Relaxed structures from a DFT study of cyclo[CCCHCHCH] adsorbed on Co/Si-terminated CoSi(100) precovered with 16.2 Si per nm²

They can include metastable forms and reference structures, such as a clean host or a free molecule. Learned potentials proposed many of the starting structures, and made any amorphous part.

A slab (C5Co48H3Si67), relaxed in rev-vdW-DF2 with the first 48 atoms held:
123
Lattice="12.4992 0 0 -3.1248 9.3744 0 0 0 27.5" pbc="T T F"
Co 0 2.219 6
Co 6.25 2.219 6
Co 3.125 5.344 6
Co 9.374 5.344 6
Co 0 8.469 6
Co 6.25 8.469 6
Si 0.983 0 6.055
Si 7.232 0 6.055
Si 4.107 3.125 6.055
Si 10.357 3.125 6.055
Si 0.983 6.25 6.055
Si 7.232 6.25 6.055
Si 4.687 0.58 6.874
Si 10.937 0.58 6.874
Co 2.468 1.562 6.929
Co 8.718 1.562 6.929
Si 1.562 3.704 6.874
Si 7.812 3.704 6.874
Co -0.657 4.687 6.929
Co 5.593 4.687 6.929
Si -1.562 6.829 6.874
Si 4.687 6.829 6.874
Co 2.468 7.812 6.929
Co 8.718 7.812 6.929
Co 4.687 2.468 8.21
Co 10.937 2.468 8.21
Co 1.562 5.593 8.21
Co 7.812 5.593 8.21
Co -1.562 8.718 8.21
Co 4.687 8.718 8.21
Si 0.58 1.562 8.264
Si 6.829 1.562 8.264
Si 3.704 4.687 8.264
Si 9.954 4.687 8.264
Si 0.58 7.812 8.264
Si 6.829 7.812 8.264
Co 5.344 0 9.138
Co 11.594 0 9.138
Si 3.125 0.983 9.084
Si 9.374 0.983 9.084
Co 2.219 3.125 9.138
Co 8.469 3.125 9.138
Si 0 4.107 9.084
Si 6.25 4.107 9.084
Co -0.906 6.25 9.138
Co 5.344 6.25 9.138
Si 3.125 7.232 9.084
Si 9.374 7.232 9.084
Co 0.014 2.221 10.435
Co 6.248 2.206 10.428
Co 3.117 5.332 10.425
Co 9.387 5.337 10.421
Co 0.005 8.457 10.444
Co 6.251 8.471 10.433
Si 7.237 0.013 10.478
Si 4.106 3.116 10.471
Si 10.364 3.129 10.479
Si 0.98 6.242 10.494
Si 7.241 6.272 10.46
Si -2.134 9.372 10.488
Si 4.699 0.553 11.308
Si 10.946 0.572 11.29
Si 1.575 3.703 11.316
Si 7.819 3.714 11.271
Co 5.596 4.693 11.305
Si -1.558 6.828 11.29
Si 4.704 6.83 11.282
Co 8.731 7.816 11.334
Co 2.484 1.565 11.36
Co 8.728 1.593 11.362
Co -0.641 4.677 11.351
Co 2.472 7.797 11.359
Co 7.822 5.602 12.591
Co 4.724 8.711 12.644
Si 0.616 1.559 12.718
Si 6.842 1.552 12.717
Co 4.693 2.424 12.651
Co 10.968 2.413 12.659
Si 3.732 4.673 12.68
Co 1.593 5.551 12.718
Co -1.536 8.716 12.689
Si 9.935 4.63 12.754
Si 0.595 7.766 12.804
Si 6.845 7.867 12.771
Si 6.257 4.023 13.38
Si 3.169 7.124 13.436
Si 3.146 0.881 13.516
Si 9.374 0.948 13.541
Si -0.024 4.034 13.511
Co -0.942 6.152 13.508
Si 9.422 7.119 13.457
Co 5.361 6.18 13.575
Co 2.304 9.283 13.61
Co 8.487 9.328 13.578
Co 2.231 3.139 13.705
Co 8.377 3.129 13.654
Si 7.427 6.243 14.832
Si 4.373 2.811 14.923
Si 4.384 8.92 14.942
Si 11.198 2.214 14.998
Si -1.981 9.205 14.999
Si 2.141 5.338 15.099
Si 0.809 8.982 15.443
Si 1.039 2.126 15.454
Si 0.232 6.621 15.454
Si 9.64 3.902 15.582
Si 10.42 6.151 15.609
Si 7.263 3.002 15.663
Si 5.655 4.857 15.703
Si 4.124 6.635 15.677
Si 8.063 8.35 15.725
Si 5.772 1.007 15.846
Si 9.565 0.634 16.035
Si 2.662 3.466 16.462
Si -2.433 8.043 17.046
C 8.596 3.167 17.056
C 8.91 1.736 17.37
C 8.191 3.764 18.324
H 7.881 4.801 18.443
C 8.665 1.555 18.72
H 8.791 0.619 19.264
C 8.234 2.795 19.3
H 7.978 2.936 20.349

A slab (C5Co48H3Si67), relaxed in rev-vdW-DF2 with the first 48 atoms held:
123
Lattice="12.4992 0 0 -3.1248 9.3744 0 0 0 27.5" pbc="T T F"
Co 0 2.219 6
Co 6.25 2.219 6
Co 3.125 5.344 6
Co 9.374 5.344 6
Co 0 8.469 6
Co 6.25 8.469 6
Si 0.983 0 6.055
Si 7.232 0 6.055
Si 4.107 3.125 6.055
Si 10.357 3.125 6.055
Si 0.983 6.25 6.055
Si 7.232 6.25 6.055
Si 4.687 0.58 6.874
Si 10.937 0.58 6.874
Co 2.468 1.562 6.929
Co 8.718 1.562 6.929
Si 1.562 3.704 6.874
Si 7.812 3.704 6.874
Co -0.657 4.687 6.929
Co 5.593 4.687 6.929
Si -1.562 6.829 6.874
Si 4.687 6.829 6.874
Co 2.468 7.812 6.929
Co 8.718 7.812 6.929
Co 4.687 2.468 8.21
Co 10.937 2.468 8.21
Co 1.562 5.593 8.21
Co 7.812 5.593 8.21
Co -1.562 8.718 8.21
Co 4.687 8.718 8.21
Si 0.58 1.562 8.264
Si 6.829 1.562 8.264
Si 3.704 4.687 8.264
Si 9.954 4.687 8.264
Si 0.58 7.812 8.264
Si 6.829 7.812 8.264
Co 5.344 0 9.138
Co 11.594 0 9.138
Si 3.125 0.983 9.084
Si 9.374 0.983 9.084
Co 2.219 3.125 9.138
Co 8.469 3.125 9.138
Si 0 4.107 9.084
Si 6.25 4.107 9.084
Co -0.906 6.25 9.138
Co 5.344 6.25 9.138
Si 3.125 7.232 9.084
Si 9.374 7.232 9.084
Co 0.021 2.227 10.445
Co 6.232 2.201 10.427
Co 3.117 5.334 10.443
Co 9.383 5.337 10.425
Co 0 8.457 10.438
Co 6.255 8.461 10.419
Si 0.993 0.009 10.496
Si 4.099 3.125 10.487
Si 10.367 3.132 10.467
Si 0.988 6.238 10.5
Si 7.246 6.252 10.476
Si 4.101 9.371 10.466
Si 4.682 0.582 11.296
Si 10.94 0.574 11.275
Co 8.709 1.555 11.319
Si 1.581 3.705 11.347
Si 7.809 3.706 11.255
Co -0.626 4.681 11.349
Co 5.605 4.685 11.305
Si 4.694 6.815 11.269
Si -1.568 6.851 11.281
Co 8.755 7.836 11.345
Co 2.469 1.567 11.372
Co 2.467 7.805 11.386
Co 10.958 2.399 12.608
Co 7.845 5.586 12.636
Co 4.695 8.651 12.629
Si 6.819 1.503 12.732
Co 4.686 2.477 12.677
Si 9.949 4.62 12.731
Si 3.77 4.721 12.748
Si 0.579 7.766 12.741
Si 6.878 7.824 12.662
Si 0.603 1.55 12.789
Co 1.611 5.566 12.763
Co -1.549 8.736 12.755
Si 6.286 3.987 13.406
Co -0.963 6.165 13.438
Si 3.175 0.919 13.503
Si 9.313 0.932 13.455
Co 8.407 3.062 13.478
Si -0.032 4.054 13.537
Co 5.454 6.215 13.515
Si 9.401 7.172 13.499
Si 3.141 7.19 13.587
Co 2.194 9.326 13.565
Co 11.456 0.009 13.675
Co 2.274 3.134 13.716
Si 5.195 8.138 14.84
Si 11.449 2.251 14.934
Si 7.279 6.069 15.046
Si 4.587 2.92 15.085
Si 2.158 5.102 15.106
Si -1.428 9.048 15.165
Si 0.289 6.388 15.312
Si 1.209 1.919 15.425
Si 8.823 4.274 15.358
Si 0.957 8.662 15.397
Si 10.471 6.015 15.53
Si 5.959 1.033 15.551
Si 8.147 2.038 15.619
Si 5.212 5.185 15.704
Si 8.367 8.06 15.694
Si 9.973 0.511 15.824
Si 3.595 6.901 16.036
Si 2.692 3.309 16.508
C 2.079 9.244 16.909
Si -2.233 7.837 17.097
C 2.712 7.93 17.294
C 4.562 0.344 18.137
H 4.007 1.278 18.212
C 2.404 7.703 18.622
C 1.643 8.803 19.14
H 2.688 6.816 19.189
H 1.275 8.885 20.161

A slab (C5Co48H3Si67), relaxed in rev-vdW-DF2 with the first 48 atoms held:
123
Lattice="12.4992 0 0 -3.1248 9.3744 0 0 0 27.5" pbc="T T F"
Co 0 2.219 6
Co 6.25 2.219 6
Co 3.125 5.344 6
Co 9.374 5.344 6
Co 0 8.469 6
Co 6.25 8.469 6
Si 0.983 0 6.055
Si 7.232 0 6.055
Si 4.107 3.125 6.055
Si 10.357 3.125 6.055
Si 0.983 6.25 6.055
Si 7.232 6.25 6.055
Si 4.687 0.58 6.874
Si 10.937 0.58 6.874
Co 2.468 1.562 6.929
Co 8.718 1.562 6.929
Si 1.562 3.704 6.874
Si 7.812 3.704 6.874
Co -0.657 4.687 6.929
Co 5.593 4.687 6.929
Si -1.562 6.829 6.874
Si 4.687 6.829 6.874
Co 2.468 7.812 6.929
Co 8.718 7.812 6.929
Co 4.687 2.468 8.21
Co 10.937 2.468 8.21
Co 1.562 5.593 8.21
Co 7.812 5.593 8.21
Co -1.562 8.718 8.21
Co 4.687 8.718 8.21
Si 0.58 1.562 8.264
Si 6.829 1.562 8.264
Si 3.704 4.687 8.264
Si 9.954 4.687 8.264
Si 0.58 7.812 8.264
Si 6.829 7.812 8.264
Co 5.344 0 9.138
Co 11.594 0 9.138
Si 3.125 0.983 9.084
Si 9.374 0.983 9.084
Co 2.219 3.125 9.138
Co 8.469 3.125 9.138
Si 0 4.107 9.084
Si 6.25 4.107 9.084
Co -0.906 6.25 9.138
Co 5.344 6.25 9.138
Si 3.125 7.232 9.084
Si 9.374 7.232 9.084
Co 0.024 2.219 10.444
Co 6.233 2.202 10.429
Co 3.118 5.337 10.442
Co 9.375 5.337 10.419
Co 0.004 8.461 10.443
Co 6.25 8.463 10.416
Si 0.996 0.004 10.501
Si 7.224 0.002 10.467
Si 4.101 3.127 10.49
Si 10.368 3.125 10.463
Si 0.987 6.241 10.504
Si 7.242 6.256 10.48
Si 4.687 0.584 11.309
Si 10.938 0.573 11.275
Co 8.713 1.556 11.312
Si 1.585 3.699 11.343
Si 7.802 3.715 11.251
Co -0.624 4.667 11.328
Co 5.6 4.694 11.311
Si 4.69 6.824 11.272
Si -1.572 6.854 11.266
Co 8.751 7.836 11.344
Co 2.475 1.56 11.37
Co 2.462 7.817 11.397
Co 10.97 2.399 12.606
Co 7.83 5.603 12.648
Co 4.694 8.669 12.63
Si 6.825 1.512 12.742
Co 4.697 2.479 12.679
Si 9.943 4.62 12.703
Si 6.87 7.836 12.67
Si 0.617 1.53 12.787
Si 3.767 4.726 12.752
Co 1.597 5.556 12.753
Si 0.59 7.769 12.768
Co -1.516 8.725 12.773
Co 8.421 3.083 13.44
Si 6.287 4.01 13.421
Co -0.992 6.139 13.383
Si 3.183 0.934 13.503
Si 9.319 0.947 13.454
Si -0.025 4.033 13.517
Co 5.423 6.252 13.536
Si 9.401 7.186 13.496
Si 3.133 7.181 13.564
Co 2.194 9.35 13.642
Co 11.46 0.011 13.666
Co 2.287 3.133 13.701
Si 11.545 2.188 14.925
Si 5.116 8.186 14.864
Si 4.654 2.947 15.078
Si 2.184 5.015 15.148
Si 7.204 6.131 15.079
Si 0.282 6.244 15.177
Si -1.287 8.992 15.248
Si 8.753 4.35 15.289
Si 1.309 1.874 15.429
Si 1.056 8.453 15.441
Si 10.437 6.029 15.496
Si 6.05 1.115 15.595
Si 8.202 2.103 15.582
Si 5.129 5.246 15.708
Si 8.389 8.075 15.679
Si 9.988 0.532 15.819
Si 3.429 6.99 16.001
Si 2.779 3.241 16.55
C 2.211 8.113 16.999
Si -2.244 7.807 17.109
C 5.699 0.178 17.169
C 1.667 7.685 18.284
C 5.354 0.53 18.464
H 1.321 6.677 18.511
H 5.409 1.536 18.881
C 1.705 8.759 19.148
H 1.362 8.75 20.182

A slab (Co48Si67), relaxed in rev-vdW-DF2 with the first 48 atoms held:
115
Lattice="12.4992 0 0 -3.1248 9.3744 0 0 0 27.5" pbc="T T F"
Co 0 2.219 6
Co 6.25 2.219 6
Co 3.125 5.344 6
Co 9.374 5.344 6
Co 0 8.469 6
Co 6.25 8.469 6
Si 0.983 0 6.055
Si 7.232 0 6.055
Si 4.107 3.125 6.055
Si 10.357 3.125 6.055
Si 0.983 6.25 6.055
Si 7.232 6.25 6.055
Si 4.687 0.58 6.874
Si 10.937 0.58 6.874
Co 2.468 1.562 6.929
Co 8.718 1.562 6.929
Si 1.562 3.704 6.874
Si 7.812 3.704 6.874
Co -0.657 4.687 6.929
Co 5.593 4.687 6.929
Si -1.562 6.829 6.874
Si 4.687 6.829 6.874
Co 2.468 7.812 6.929
Co 8.718 7.812 6.929
Co 4.687 2.468 8.21
Co 10.937 2.468 8.21
Co 1.562 5.593 8.21
Co 7.812 5.593 8.21
Co -1.562 8.718 8.21
Co 4.687 8.718 8.21
Si 0.58 1.562 8.264
Si 6.829 1.562 8.264
Si 3.704 4.687 8.264
Si 9.954 4.687 8.264
Si 0.58 7.812 8.264
Si 6.829 7.812 8.264
Co 5.344 0 9.138
Co 11.594 0 9.138
Si 3.125 0.983 9.084
Si 9.374 0.983 9.084
Co 2.219 3.125 9.138
Co 8.469 3.125 9.138
Si 0 4.107 9.084
Si 6.25 4.107 9.084
Co -0.906 6.25 9.138
Co 5.344 6.25 9.138
Si 3.125 7.232 9.084
Si 9.374 7.232 9.084
Co 0.021 2.223 10.449
Co 6.233 2.205 10.427
Co 3.115 5.329 10.436
Co 9.38 5.338 10.426
Co -0.001 8.456 10.44
Co 6.257 8.467 10.418
Si 0.994 0.006 10.502
Si 4.098 3.126 10.491
Si 10.366 3.128 10.469
Si 0.983 6.233 10.506
Si 7.244 6.258 10.48
Si 4.102 9.373 10.465
Si 4.681 0.586 11.275
Si 10.941 0.577 11.278
Co 8.714 1.564 11.321
Si 1.58 3.702 11.347
Si 7.802 3.719 11.257
Co -0.629 4.674 11.346
Co 5.602 4.7 11.303
Si -1.567 6.848 11.281
Si 4.689 6.824 11.263
Co 8.748 7.834 11.349
Co 2.468 1.566 11.377
Co 2.465 7.787 11.37
Co 10.961 2.397 12.624
Co 4.695 8.663 12.622
Si 6.828 1.527 12.717
Co 4.688 2.486 12.672
Si 9.942 4.62 12.724
Si 3.762 4.726 12.739
Co 7.838 5.6 12.651
Si 6.874 7.844 12.676
Si 0.612 1.531 12.804
Co 1.595 5.552 12.768
Si 0.595 7.772 12.782
Co -1.537 8.719 12.757
Si 6.267 4.032 13.422
Co -0.959 6.144 13.432
Si 3.193 0.899 13.494
Si 9.302 0.939 13.466
Co 8.396 3.083 13.475
Si -0.034 4.025 13.533
Co 5.433 6.265 13.526
Si 9.396 7.187 13.505
Co 2.212 9.339 13.463
Si 3.138 7.171 13.565
Co 11.457 0.01 13.687
Co 2.278 3.129 13.741
Si 11.421 2.189 14.944
Si 5.089 8.157 14.863
Si 4.473 3.045 15.069
Si 7.199 6.112 15.099
Si 2.175 5.1 15.153
Si 0.326 6.455 15.213
Si -1.257 9.049 15.228
Si 5.877 1.18 15.34
Si 8.737 4.317 15.34
Si 1.195 1.897 15.436
Si 10.437 6.027 15.476
Si 1.25 8.707 15.531
Si 8.142 2.052 15.626
Si 5.04 5.312 15.684
Si 8.422 8.053 15.694
Si 9.92 0.459 15.84
Si 3.291 7.098 16.098
Si 2.628 3.296 16.56
Si -2.157 7.812 17.089
